Relaxed structures: P63/mmc Be(0001) on Pnma NiGe(101)

12 cells of Be(0001) on 2 of NiGe(101), with [1-210] along [010]; the film is strained by +1.0% and +0.2% in the plane and +0.1% along its normal. The learned potential PET-MAD placed the film on the substrate, for up to three pairs of terminations. DFT then relaxed up to 6 Å on each side of the interface, with the rest of the substrate held and the rest of the film rigid, and the same atoms of each slab alone.

The interface (Be72Ge24Ni24), relaxed in r2SCAN+rVV10:
120
Lattice="6.8514 0 0 0 7.8502 0 0 0 34.56" pbc="T T F"
Ge 2.567 1.438 6.83
Ge 5.993 1.438 6.83
Ni 2.571 3.746 6.965
Ni 5.996 3.746 6.965
Ni 0.852 7.663 7.015
Ni 4.278 7.663 7.015
Ge 2.567 6.05 7.46
Ge 5.992 6.05 7.46
Ge 0.859 3.99 8.45
Ge 4.285 3.99 8.45
Ge 0.858 0.804 9.096
Ge 4.284 0.804 9.096
Ni 2.571 2.419 9.245
Ni 5.997 2.419 9.245
Ni 0.855 6.31 9.262
Ni 4.28 6.31 9.262
Ni 2.568 0.187 10.714
Ni 5.994 0.187 10.714
Ni 0.856 4.065 10.775
Ni 4.282 4.065 10.775
Ge 2.568 5.719 10.826
Ge 5.994 5.719 10.826
Ge 2.568 2.523 11.539
Ge 5.994 2.523 11.539
Ge 0.854 0.441 12.325
Ge 4.284 0.445 12.326
Ge 4.277 5.106 13.037
Ge 0.864 5.1 13.055
Ni 2.569 6.756 13.101
Ni 5.997 6.754 13.101
Ni 0.868 2.793 13.159
Ni 4.271 2.798 13.164
Ni 0.835 0.529 14.62
Ni 4.307 0.533 14.623
Ni 5.979 4.537 14.64
Ge 2.567 2.176 14.746
Ge 5.999 2.227 14.72
Ni 2.591 4.494 14.667
Ge 5.996 6.834 15.413
Ge 2.577 6.856 15.407
Ge 0.912 4.834 16.407
Ge 4.217 4.819 16.502
Ge 0.759 1.563 16.828
Ge 4.384 1.575 16.811
Ni 6.012 3.315 16.909
Ni 2.547 3.124 16.964
Ni 0.868 7.13 16.959
Ni 4.285 7.14 16.965
Be 6.061 6.249 18.582
Be 2.633 0.19 18.668
Be 4.857 0.282 18.843
Be 6.054 2.229 18.815
Be 0.337 4.176 18.751
Be 2.643 4.229 18.846
Be 4.966 4.189 18.787
Be 1.469 6.148 18.793
Be 3.799 6.145 18.808
Be 0.397 0.281 18.85
Be 1.56 2.274 18.868
Be 3.708 2.293 18.862
Be 0.331 5.502 20.542
Be 2.639 1.53 20.579
Be 0.363 1.583 20.594
Be 4.912 1.581 20.593
Be 6.068 3.536 20.622
Be 1.5 3.552 20.602
Be 3.781 3.558 20.597
Be 2.633 5.52 20.564
Be 4.944 5.508 20.551
Be 1.492 7.451 20.614
Be 3.778 7.452 20.62
Be 6.061 7.467 20.574
Be 0.354 0.274 22.39
Be 2.637 0.269 22.373
Be 4.921 0.274 22.389
Be 1.501 2.238 22.379
Be 3.775 2.239 22.376
Be 6.064 2.235 22.383
Be 0.352 4.201 22.37
Be 2.638 4.206 22.393
Be 4.926 4.202 22.375
Be 1.492 6.161 22.376
Be 3.783 6.16 22.378
Be 6.065 6.169 22.359
Be 0.354 1.583 24.184
Be 2.638 1.583 24.184
Be 4.922 1.583 24.184
Be 1.496 3.546 24.184
Be 3.78 3.546 24.184
Be 6.064 3.546 24.184
Be 0.354 5.508 24.184
Be 2.638 5.508 24.184
Be 4.922 5.508 24.184
Be 1.496 7.471 24.184
Be 3.78 7.471 24.184
Be 6.064 7.471 24.184
Be 0.353 0.268 25.97
Be 2.637 0.268 25.97
Be 4.921 0.268 25.97
Be 1.495 2.23 25.97
Be 3.779 2.23 25.97
Be 6.063 2.23 25.97
Be 0.353 4.193 25.97
Be 2.637 4.193 25.97
Be 4.921 4.193 25.97
Be 1.495 6.155 25.97
Be 3.779 6.155 25.97
Be 6.063 6.155 25.97
Be 0.354 1.581 27.797
Be 2.638 1.581 27.797
Be 4.921 1.581 27.797
Be 1.496 3.544 27.797
Be 3.78 3.544 27.797
Be 6.063 3.544 27.797
Be 0.354 5.506 27.797
Be 2.638 5.506 27.797
Be 4.921 5.506 27.797
Be 1.496 7.469 27.797
Be 3.78 7.469 27.797
Be 6.063 7.469 27.797

The strained slab of P63/mmc Be(0001) alone (Be72), relaxed in r2SCAN+rVV10:
72
Lattice="6.8514 0 0 0 7.8502 0 0 0 22.4" pbc="T T F"
Be 0.358 0.264 6.654
Be 2.642 0.264 6.654
Be 4.926 0.264 6.654
Be 1.5 2.227 6.654
Be 3.784 2.227 6.654
Be 6.068 2.227 6.654
Be 0.358 4.189 6.654
Be 2.642 4.189 6.654
Be 4.926 4.189 6.654
Be 1.5 6.152 6.654
Be 3.784 6.152 6.654
Be 6.068 6.152 6.654
Be 0.358 1.583 8.472
Be 2.642 1.583 8.472
Be 4.926 1.583 8.472
Be 1.5 3.545 8.472
Be 3.784 3.545 8.472
Be 6.068 3.545 8.472
Be 0.358 5.508 8.472
Be 2.642 5.508 8.472
Be 4.926 5.508 8.472
Be 1.5 7.47 8.472
Be 3.784 7.47 8.472
Be 6.068 7.47 8.472
Be 0.359 0.282 10.279
Be 2.643 0.282 10.279
Be 4.926 0.282 10.279
Be 1.501 2.244 10.279
Be 3.784 2.244 10.279
Be 6.068 2.244 10.279
Be 0.359 4.207 10.279
Be 2.643 4.207 10.279
Be 4.926 4.207 10.279
Be 1.501 6.169 10.279
Be 3.784 6.169 10.279
Be 6.068 6.169 10.279
Be 0.359 1.584 12.089
Be 2.643 1.584 12.089
Be 4.926 1.584 12.089
Be 1.501 3.547 12.089
Be 3.784 3.547 12.089
Be 6.068 3.547 12.089
Be 0.359 5.509 12.089
Be 2.643 5.509 12.089
Be 4.926 5.509 12.089
Be 1.501 7.472 12.089
Be 3.784 7.472 12.089
Be 6.068 7.472 12.089
Be 0.358 0.269 13.875
Be 2.641 0.269 13.875
Be 4.925 0.269 13.875
Be 1.5 2.232 13.875
Be 3.783 2.232 13.875
Be 6.067 2.232 13.875
Be 0.358 4.194 13.875
Be 2.641 4.194 13.875
Be 4.925 4.194 13.875
Be 1.5 6.157 13.875
Be 3.783 6.157 13.875
Be 6.067 6.157 13.875
Be 0.358 1.583 15.702
Be 2.642 1.583 15.702
Be 4.926 1.583 15.702
Be 1.5 3.545 15.702
Be 3.784 3.545 15.702
Be 6.068 3.545 15.702
Be 0.358 5.508 15.702
Be 2.642 5.508 15.702
Be 4.926 5.508 15.702
Be 1.5 7.47 15.702
Be 3.784 7.47 15.702
Be 6.068 7.47 15.702

The interface (Be72Ge24Ni24), relaxed in r2SCAN+rVV10:
120
Lattice="6.8514 0 0 0 7.8502 0 0 0 34.56" pbc="T T F"
Ge 0.855 4.12 6.669
Ge 4.281 4.12 6.669
Ge 0.859 0.811 7.258
Ge 4.284 0.811 7.258
Ni 2.571 2.486 7.414
Ni 5.997 2.486 7.414
Ni 0.857 6.335 7.585
Ni 4.282 6.335 7.585
Ni 2.57 0.154 8.87
Ni 5.995 0.154 8.87
Ni 0.855 3.997 9.008
Ni 4.281 3.997 9.008
Ge 2.568 5.662 9.008
Ge 5.994 5.662 9.008
Ge 2.568 2.457 9.708
Ge 5.994 2.457 9.708
Ge 0.857 0.367 10.523
Ge 4.283 0.367 10.523
Ge 0.859 5.027 11.217
Ge 4.284 5.027 11.217
Ni 2.573 6.677 11.293
Ni 5.998 6.677 11.293
Ni 0.856 2.706 11.355
Ni 4.282 2.706 11.355
Ni 0.858 0.459 12.829
Ni 4.283 0.476 12.844
Ge 2.553 2.107 12.906
Ge 6.013 2.107 12.906
Ni 2.601 4.468 12.864
Ni 5.967 4.468 12.864
Ge 2.575 6.801 13.59
Ge 5.992 6.801 13.59
Ge 0.858 4.78 14.564
Ge 4.284 4.74 14.684
Ni 2.467 3.13 15
Ni 6.101 3.13 15
Ge 4.284 1.627 15.098
Ni 0.858 7.051 15.146
Ni 4.284 7.149 15.16
Ge 0.859 1.48 15.523
Ge 2.472 7.211 16.828
Ge 6.096 7.21 16.828
Ni 2.873 1.63 17.046
Ni 5.697 1.63 17.045
Ge 2.747 3.946 17.096
Ge 5.823 3.948 17.096
Ni 0.861 5.394 17.119
Ni 4.283 5.696 17.098
Be 4.287 0.758 18.8
Be 0.862 2.606 18.808
Be 2.045 0.697 18.907
Be 6.529 0.697 18.907
Be 3.117 2.655 19.015
Be 5.459 2.655 19.015
Be 4.287 4.606 18.992
Be 0.861 6.62 18.98
Be 3.18 6.56 18.984
Be 5.394 6.559 18.984
Be 1.949 4.659 19.073
Be 6.626 4.658 19.073
Be 0.862 1.355 20.708
Be 4.287 7.292 20.742
Be 3.136 1.37 20.767
Be 5.439 1.371 20.767
Be 1.986 3.318 20.776
Be 4.287 3.317 20.761
Be 6.59 3.318 20.776
Be 0.862 5.319 20.825
Be 3.153 5.295 20.779
Be 5.423 5.295 20.779
Be 2.013 7.257 20.754
Be 6.561 7.257 20.754
Be 2.003 0.712 22.55
Be 4.287 0.714 22.541
Be 6.572 0.712 22.55
Be 0.862 2.66 22.542
Be 3.145 2.668 22.567
Be 5.43 2.668 22.567
Be 2.003 4.631 22.568
Be 4.287 4.628 22.562
Be 6.572 4.631 22.568
Be 0.862 6.606 22.569
Be 3.147 6.601 22.552
Be 5.428 6.601 22.552
Be 0.862 1.364 24.361
Be 3.146 1.364 24.361
Be 5.429 1.364 24.361
Be 2.004 3.326 24.361
Be 4.288 3.326 24.361
Be 6.571 3.326 24.361
Be 0.862 5.289 24.361
Be 3.146 5.289 24.361
Be 5.429 5.289 24.361
Be 2.004 7.252 24.361
Be 4.288 7.252 24.361
Be 6.571 7.252 24.361
Be 2.003 0.717 26.147
Be 4.286 0.717 26.147
Be 6.57 0.717 26.147
Be 0.861 2.679 26.147
Be 3.144 2.679 26.147
Be 5.428 2.679 26.147
Be 2.003 4.642 26.147
Be 4.286 4.642 26.147
Be 6.57 4.642 26.147
Be 0.861 6.604 26.147
Be 3.144 6.604 26.147
Be 5.428 6.604 26.147
Be 0.861 1.366 27.974
Be 3.145 1.366 27.974
Be 5.429 1.366 27.974
Be 2.003 3.328 27.974
Be 4.287 3.328 27.974
Be 6.571 3.328 27.974
Be 0.861 5.291 27.974
Be 3.145 5.291 27.974
Be 5.429 5.291 27.974
Be 2.003 7.253 27.974
Be 4.287 7.253 27.974
Be 6.571 7.253 27.974
